Relaxed surfaces of Ag5BiF8 (I-4m2)

Miller indices refer to the conventional cell with roughly a = 7.6 Å, c = 7.5 Å. A slab's termination, or an adsorbate's site, needn't be the most stable one. Unless it was free, the lattice is the bulk crystal's, which may come from another functional.

A (110) slab (20 Ag, 4 Bi and 32 F atoms), relaxed in r2SCAN:
56
Lattice="7.4188 0 0 0 10.5751 0 0 0 25.0351" pbc="T T F"
Ag 0 0 7.743
F 5.308 0.919 8.228
F 2.111 9.656 8.228
F 6.452 4.269 8.406
F 0.967 6.306 8.406
Ag 2.789 1.162 8.737
Ag 1.517 4.14 8.692
Ag 5.902 6.435 8.692
Ag 4.63 9.413 8.737
F 3.66 3.289 8.755
F 3.759 7.286 8.755
F 0.433 1.96 8.883
F 6.985 8.616 8.883
Bi 5.748 2.714 9.787
Bi 1.671 7.861 9.787
F 3.737 1.728 10.949
F 3.682 8.848 10.949
F 0.168 3.548 10.971
F 7.251 7.027 10.971
F 6.415 1.055 11.344
Ag 1.374 1.285 11.296
Ag 2.554 3.869 11.323
F 4.958 4.306 11.251
F 2.461 6.269 11.251
Ag 4.865 6.707 11.323
Ag 6.045 9.29 11.296
F 1.003 9.521 11.344
Ag 3.709 0 12.536
Ag 0 5.288 12.499
Ag 6.263 1.419 13.713
Ag 5.083 4.003 13.739
F 2.706 4.233 13.691
F 4.713 6.342 13.691
Ag 2.336 6.572 13.739
Ag 1.156 9.156 13.713
F 1.248 0.982 13.784
F 6.17 9.593 13.784
F 3.877 1.739 14.064
F 0.028 3.56 14.086
F 7.391 7.015 14.086
F 3.542 8.836 14.064
Bi 2.038 2.574 15.248
Bi 5.381 8.001 15.248
F 4.143 3.328 16.152
F 3.276 7.247 16.152
Ag 5.226 1.148 16.343
F 7.369 1.998 16.28
Ag 6.499 4.126 16.298
Ag 0.92 6.449 16.298
F 0.05 8.577 16.28
Ag 2.193 9.427 16.343
F 2.742 1.019 16.629
F 4.676 9.557 16.629
F 1.599 4.368 16.807
F 5.82 6.207 16.807
Ag 3.709 5.288 17.292

A (110) slab (10 Ag, 2 Bi and 16 F atoms), relaxed in r2SCAN with the first 12 atoms held:
28
Lattice="6.459 0 0 -2.1983 6.0734 0 0 0 23.9506" pbc="T T F"
Bi 3.229 0 9.874
F 3.562 2.161 10.843
F 0.698 3.912 10.843
Ag -0.345 1.801 11.201
Ag 4.606 4.273 11.201
F 1.543 0.312 11.433
F 2.717 5.762 11.433
Ag 2.13 3.037 12.518
F -0.232 1.557 13.602
F 4.493 4.516 13.602
Ag 1.811 0.288 13.834
Ag 2.45 5.785 13.834
F 2.12 1.23 8.243
F 2.14 4.843 8.243
F 4.833 1.436 8.627
Ag 0.651 2.786 8.649
Ag 3.61 3.288 8.649
F -0.572 4.637 8.627
Ag 0 0 8.805
F 3.513 1.938 13.939
F 0.748 4.135 13.939
Bi -1.099 3.037 15.268
F 4.943 0.876 16.087
F -0.682 5.197 16.087
Ag 2.386 1.205 16.435
Ag 1.875 4.868 16.435
F 0.714 2.842 16.573
F 3.547 3.231 16.573

A (112) slab (20 Ag, 4 Bi and 32 F atoms), relaxed in r2SCAN with the first 20 atoms held:
56
Lattice="6.459 0 0 0 10.5751 0 0 0 26.5285" pbc="T T F"
F 4.848 9.491 11.434
Ag 4.58 1.317 11.458
Ag 6.391 5.288 11.746
Bi 3.162 7.931 11.746
Ag 1.743 1.317 12.034
F 1.476 9.491 12.058
F 4.959 3.613 12.621
F 5.081 6.962 12.794
Ag 2.408 3.971 12.982
F 2.295 6.372 13.225
F 6.159 1.085 13.303
Ag 6.046 9.258 13.547
F 3.373 1.675 13.734
F 3.494 8.9 13.907
F 0.519 4.203 14.471
Ag 0.252 6.604 14.495
Ag 2.062 0 14.783
Bi 5.292 2.644 14.783
F 3.606 4.203 15.094
Ag 3.873 6.604 15.071
Ag 1.037 9.557 7.441
F 2.201 0.74 7.472
F 5.904 1.05 7.678
F 6.456 7.749 7.832
F 1.851 4.602 8.278
Ag 2.416 6.748 8.511
Bi 0.973 2.382 8.704
Ag 4.292 10.485 8.671
Ag 6.097 5.81 8.925
F 5.552 3.6 9.032
F 2.976 8.798 9.43
F 2.969 1.774 9.812
Ag 0.122 9.044 9.983
F 0.246 0.967 10.209
F 4.108 6.284 10.319
Ag 3.617 4.02 10.389
F 1.203 7 10.732
F 1.212 3.483 10.808
F 0.782 8.771 15.72
F 0.791 1.712 15.796
Ag 4.836 9.308 16.139
F 4.346 0.997 16.21
F 1.749 6.255 16.319
Ag 1.873 3.756 16.545
F 5.485 7.062 16.717
F 5.478 3.51 17.098
F 2.901 8.888 17.497
Ag 2.356 0.522 17.603
Bi 1.021 7.67 17.825
Ag 4.161 5.198 17.858
Ag 6.037 1.46 18.018
F 0.143 9.89 18.251
F 1.998 2.462 18.697
F 2.549 6.338 18.85
Ag 0.957 4.269 19.087
F 6.252 6.027 19.056

A (211) slab (20 Ag, 4 Bi and 32 F atoms), relaxed in r2SCAN with the first 22 atoms held:
56
Lattice="6.459 0 0 -0.068 10.5333 0 0 0 27.5047" pbc="T T F"
Ag 4.648 3.066 11.406
Ag 4.329 0.028 11.647
F 0.232 1.852 11.842
F 3.674 7.66 12.077
F 0.587 7.121 12.39
F 3.018 1.776 12.569
F 5.027 5.225 12.808
Ag 2.476 5.717 12.936
F 1.898 9.826 13.327
F 5.571 10.495 13.622
F 1.432 3.711 13.686
Bi 1.099 1.355 13.933
Ag 3.983 3.578 14.177
Ag 3.941 8.845 14.166
Ag 0.32 8.347 14.455
Ag 0 5.309 14.696
F 2.362 7.132 14.891
F 5.872 2.407 15.126
F 2.785 1.868 15.439
F 5.149 7.056 15.618
F 0.698 10.505 15.856
Ag 4.674 0.464 15.985
F 2.91 3.45 7.381
F 3.879 9.675 7.469
F 1.044 10.497 7.58
Bi 2.985 1.255 7.976
Ag 6.032 8.873 8.045
Ag 2.477 8.194 8.414
Ag 1.944 4.975 8.568
F 4.636 7.19 8.754
F 4.593 1.828 9.335
F 1.539 2.202 9.255
F 0.948 6.843 9.363
F 2.726 10.479 9.808
Ag 0.094 0.473 9.877
F 6.241 4.537 10.381
F 3.455 5.282 10.584
F 5.746 8.955 10.708
Bi 5.351 6.559 10.805
Ag 1.822 3.606 11.129
Ag 1.745 8.799 11.117
F 4.129 4.554 16.469
F 1.333 5.018 16.715
F 3.512 8.924 16.742
Bi 3.202 6.701 16.907
Ag 5.953 3.353 17.242
Ag 6.063 8.884 17.315
Ag 2.424 3.081 17.475
Ag 2.351 0.234 17.643
F 4.29 1.761 17.975
F 1.444 7.547 18.007
F 4.801 7.116 18.471
Ag 0.036 5.728 18.74
F 0.383 10.353 18.97
Ag 0.59 1.841 19.284
F 0.986 3.865 19.53

A (100) slab (15 Ag, 3 Bi and 24 F atoms), relaxed in r2SCAN:
42
Lattice="7.4188 0 0 0 7.4778 0 0 0 26.348" pbc="T T F"
F 4.292 0 7.355
Ag 2.195 0 7.674
F 0.081 0 8.019
Bi 5.428 0 9.323
F 3.503 1.512 9.527
F 6.221 2.175 9.497
Ag 4.154 3.739 9.452
F 6.221 5.303 9.497
F 3.503 5.965 9.527
Ag 1.145 1.837 9.565
Ag 1.145 5.641 9.565
F 0.048 0 10.829
F 1.371 3.739 10.917
Ag 2.427 0 11.353
Ag 6.347 3.739 11.365
F 4.826 0 11.546
F 3.991 3.739 11.876
Ag 0.057 0 13.174
F 2.723 1.537 13.174
Ag 5.138 1.775 13.174
F 0.045 2.367 13.174
Bi 2.097 3.739 13.174
F 0.045 5.111 13.174
Ag 5.138 5.703 13.174
F 2.723 5.941 13.174
F 3.991 3.739 14.472
F 4.826 0 14.802
Ag 2.427 0 14.995
Ag 6.347 3.739 14.983
F 1.371 3.739 15.431
F 0.048 0 15.519
F 3.503 1.512 16.821
Ag 1.145 1.837 16.783
Ag 1.145 5.641 16.783
F 3.503 5.965 16.821
F 6.221 2.175 16.851
Ag 4.154 3.739 16.896
F 6.221 5.303 16.851
Bi 5.428 0 17.025
F 0.081 0 18.329
Ag 2.195 0 18.674
F 4.292 0 18.993
